Relaxed structures: Al0.875Ga0.125P0.6875Sb0.3125/AlAs0.0625P0.9375 on AlAs0.4375P0.5625(001)

Each layer is strained to the substrate's lattice, and an alloy is one quasirandom cell.

Bulk Al0.875Ga0.125P0.6875Sb0.3125, strained in its (001) plane (14 Al, 2 Ga, 11 P and 5 Sb atoms), relaxed in r2SCAN+rVV10:
32
Lattice="7.8517 0 0 0 7.8517 0 0 0 11.5678" pbc="T T T"
Al 3.913 3.942 0.447
Al 3.79 0.009 0.597
Al 7.841 3.727 0.556
Al 0.138 0.172 0.715
P 1.978 0.074 2.181
Sb 5.871 0.051 2.175
Sb 1.971 3.882 2.169
Sb 5.86 3.865 2.172
Ga 1.848 6.023 3.597
Al 6.086 5.883 3.746
Al 1.98 1.844 3.78
Al 5.863 1.954 3.921
Sb 3.919 5.904 5.147
P 0.028 1.947 5.186
P 3.889 1.934 5.196
P 0.069 5.912 5.192
Al 0.007 0.011 6.572
Ga 3.895 3.79 6.625
Al 0.024 3.919 6.552
Al 3.919 0.138 6.671
P 5.895 0.042 7.946
P 5.885 3.886 7.949
P 1.953 0.043 7.957
P 1.955 3.882 7.96
Al 2.072 5.889 9.217
Al 5.756 5.909 9.24
Al 5.892 1.94 9.371
Al 1.956 1.96 9.352
P 0.018 1.905 10.696
P 3.904 1.939 10.726
P 3.895 5.932 10.711
Sb 0.004 5.914 10.762

Bulk AlAs0.0625P0.9375, strained in its (001) plane (AlAs0.0625P0.9375), relaxed in r2SCAN+rVV10:
{"group": "P-4m2", "cell": {"a": 7.852, "c": 10.796}, "sites": [["Al", "4j", 0, 0.25, 0.6248], ["Al", "4j", 0, 0.2553, 0.1283], ["Al", "4k", 0.2504, 0.5, 0.8749], ["Al", "4k", 0.2508, 0.5, 0.3761], ["As", "1a", 0, 0, 0], ["P", "1b", 0.5, 0.5, 0], ["P", "1c", 0.5, 0.5, 0.5], ["P", "1d", 0, 0, 0.5], ["P", "2g", 0, 0.5, 0.5001], ["P", "2g", 0, 0.5, 0.9998], ["P", "8l", 0.2509, 0.251, 0.7488]]}

A superlattice of the two layers (45 Al, 2 As, 3 Ga, 37 P and 9 Sb atoms), relaxed in r2SCAN:
96
Lattice="7.8517 0 0 0 7.8517 0 0 0 33.5519" pbc="T T T"
Al 7.837 3.894 0.549
Al 3.923 3.941 0.615
Al 0.124 0.035 0.692
Al 3.778 0 0.751
P 1.919 0.042 2.234
Sb 5.905 0.028 2.23
Sb 1.922 3.897 2.23
Sb 5.912 3.885 2.245
Ga 1.837 6.018 3.669
Al 1.938 1.834 3.802
Al 6.091 5.888 3.824
Al 5.897 1.947 3.948
P 0.028 1.944 5.242
P 3.887 1.93 5.181
Sb 3.915 5.906 5.19
P 0.069 5.911 5.258
Al 0.006 0.013 6.616
Ga 3.894 3.776 6.631
Al 0.023 3.915 6.594
Al 3.917 0.152 6.682
P 1.96 0.048 7.972
P 5.887 0.047 7.962
P 1.963 3.879 7.975
P 5.877 3.884 7.963
Al 2.075 5.891 9.219
Al 5.754 5.909 9.242
Al 5.888 1.944 9.376
Al 1.961 1.961 9.357
P 0.019 1.905 10.683
P 3.904 1.941 10.721
P 3.895 5.935 10.704
Sb 0.005 5.914 10.757
Al 3.907 3.946 11.994
Al 3.794 0.011 12.145
Al 7.847 3.722 12.108
Al 0.137 0.178 12.265
P 1.983 0.082 13.715
Sb 5.87 0.059 13.716
Sb 1.976 3.881 13.716
Sb 5.855 3.861 13.697
Ga 1.849 6.034 15.117
Al 1.998 1.84 15.319
Al 6.078 5.877 15.256
Al 5.848 1.966 15.452
P 0.027 1.95 16.681
P 0.064 5.909 16.682
Sb 3.918 5.898 16.658
P 3.893 1.941 16.762
Al 7.823 0.008 18.04
Al 0.041 3.92 18.032
Al 3.971 0.104 18.197
Al 3.894 3.81 18.182
P 5.929 3.909 19.417
As 1.929 0.013 19.492
P 5.938 0.016 19.481
P 1.928 3.902 19.485
Al 5.93 1.979 20.813
Al 1.957 5.843 20.838
Al 5.902 5.872 20.779
Al 1.934 2 20.877
P 3.945 1.972 22.139
P 3.942 5.877 22.134
P 7.841 1.972 22.206
P 7.841 5.876 22.158
Al 3.936 3.926 23.484
Al 7.847 3.935 23.513
Al 3.932 7.85 23.471
Al 7.85 7.84 23.5
P 1.972 3.928 24.824
P 5.884 3.928 24.824
P 1.972 7.848 24.825
P 5.884 7.847 24.825
Al 5.887 1.97 26.148
Al 1.966 1.966 26.162
Al 1.967 5.884 26.166
Al 5.887 5.88 26.151
P 3.937 1.976 27.492
P 7.841 1.978 27.488
P 3.937 5.873 27.488
P 7.841 5.875 27.49
Al 7.808 0.002 28.796
Al 3.968 7.846 28.789
Al 3.941 3.93 28.85
Al 7.834 3.926 28.856
P 1.966 3.932 30.166
P 5.882 3.931 30.231
As 1.967 7.847 30.153
P 5.882 7.849 30.167
Al 5.869 1.932 31.534
Al 1.979 2 31.517
Al 1.958 5.854 31.538
Al 5.884 5.924 31.552
P 0.016 1.928 32.815
P 3.904 1.939 32.895
P 0.011 5.92 32.879
P 3.902 5.927 32.889
